Relaxed structures: Im-3m Na(110) on P63/mmc Er(10-11)

9 cells of Na(110) on 5 of Er(10-11), with [1-11] along [4-51-3]; the film is strained by +0.8% and +0.5% in the plane and −0.4% along its normal. The learned potential PET-MAD placed the film on the substrate, for up to three pairs of terminations. DFT then relaxed up to 6 Å on each side of the interface, with the rest of the substrate held and the rest of the film rigid, and the same atoms of each slab alone.

The interface (Er50Na36), relaxed in r2SCAN+rVV10:
86
Lattice="-8.9212 -6.3231 0 8.9212 -6.3231 0 0 0 38.4" pbc="T T F"
Er 0.004 -11.631 7.632
Er -5.348 -5.308 7.632
Er -1.78 -5.308 7.632
Er 1.789 -5.308 7.632
Er 5.357 -5.308 7.632
Er -3.57 -8.241 8.07
Er -0.002 -8.241 8.07
Er 3.567 -8.241 8.07
Er -1.786 -1.918 8.07
Er 1.783 -1.918 8.07
Er -1.783 -10.152 10.279
Er 1.785 -10.152 10.279
Er -3.567 -3.829 10.279
Er 0.001 -3.829 10.279
Er 3.57 -3.829 10.279
Er -5.354 -6.756 10.749
Er -1.786 -6.756 10.749
Er 1.783 -6.756 10.749
Er 5.351 -6.756 10.749
Er -0.001 -0.433 10.749
Er -3.568 -8.644 13.117
Er 0 -8.644 13.117
Er 3.568 -8.644 13.117
Er -1.784 -2.321 13.117
Er 1.784 -2.321 13.117
Er -7.137 -5.231 13.566
Er -3.568 -5.231 13.566
Er 0 -5.231 13.566
Er 3.569 -5.231 13.566
Er 7.137 -5.231 13.566
Er -5.349 -7.11 15.848
Er 1.798 -7.109 15.849
Er 0.015 -0.795 15.844
Er -1.778 -7.114 15.851
Er 5.346 -7.117 15.857
Er -3.587 -10.07 16.262
Er -0.007 -10.068 16.253
Er 3.56 -10.081 16.273
Er 1.78 -3.757 16.276
Er -1.798 -3.741 16.26
Er 7.153 -5.63 18.446
Er -7.155 -5.591 18.506
Er -3.531 -5.636 18.494
Er -0.012 -5.603 18.484
Er 3.588 -5.609 18.542
Er -1.832 -8.58 18.834
Er 1.709 -8.498 18.843
Er -0.055 -2.217 18.836
Er -5.439 -8.483 18.862
Er 5.278 -8.547 18.875
Na 0.041 -10.365 21.627
Na 1.938 -4.516 21.599
Na 6.04 -6.161 21.743
Na -5.026 -5.211 21.655
Na -0.798 -6.854 21.819
Na -1.842 -3.489 21.777
Na 1.155 -1.045 21.912
Na -3.801 -8.891 21.974
Na 3.093 -7.952 21.99
Na 2.083 -10.89 24.817
Na 5.11 -8.837 24.845
Na -2.868 -6.033 24.798
Na 4.07 -5.281 24.803
Na 0.145 -3.902 24.835
Na -1.798 -9.554 24.858
Na -5.837 -8.094 24.894
Na 1.09 -7.396 24.913
Na 8.036 -6.733 24.855
Na 0.132 -10.201 27.784
Na -3.833 -8.795 27.784
Na 3.106 -8.093 27.784
Na -0.859 -6.688 27.784
Na 6.08 -5.985 27.784
Na -4.824 -5.283 27.784
Na 2.115 -4.58 27.784
Na -1.85 -3.175 27.784
Na 1.123 -1.067 27.784
Na 2.115 -10.899 30.728
Na -1.85 -9.494 30.728
Na 5.088 -8.791 30.728
Na -5.815 -8.089 30.728
Na 1.123 -7.386 30.728
Na 8.062 -6.684 30.728
Na -2.842 -5.981 30.728
Na 4.097 -5.279 30.728
Na 0.132 -3.873 30.728

The strained slab of Im-3m Na(110) alone (Na36), relaxed in r2SCAN+rVV10:
36
Lattice="-8.9212 -6.3231 0 8.9212 -6.3231 0 0 0 22.4" pbc="T T F"
Na -3.825 -8.806 6.835
Na -0.856 -6.705 6.81
Na 6.078 -5.988 6.81
Na 2.112 -4.584 6.807
Na 1.154 -1.056 6.815
Na 0.133 -10.22 6.862
Na 3.111 -8.104 6.862
Na -4.79 -5.291 6.85
Na -1.82 -3.177 6.863
Na 2.134 -10.9 9.717
Na -1.856 -9.492 9.727
Na 5.1 -8.793 9.731
Na -5.813 -8.101 9.715
Na 1.116 -7.383 9.72
Na 8.071 -6.663 9.703
Na -2.825 -5.981 9.724
Na 4.102 -5.293 9.708
Na 0.153 -3.863 9.723
Na 0.144 -10.19 12.649
Na -3.821 -8.784 12.649
Na 3.118 -8.082 12.649
Na -0.847 -6.677 12.649
Na 6.091 -5.974 12.649
Na -4.812 -5.272 12.649
Na 2.126 -4.569 12.649
Na -1.839 -3.164 12.649
Na 1.135 -1.056 12.649
Na 2.126 -10.888 15.593
Na -1.838 -9.483 15.593
Na 5.1 -8.78 15.593
Na -5.803 -8.078 15.593
Na 1.135 -7.375 15.593
Na 8.074 -6.673 15.593
Na -2.83 -5.97 15.593
Na 4.109 -5.267 15.593
Na 0.144 -3.862 15.593
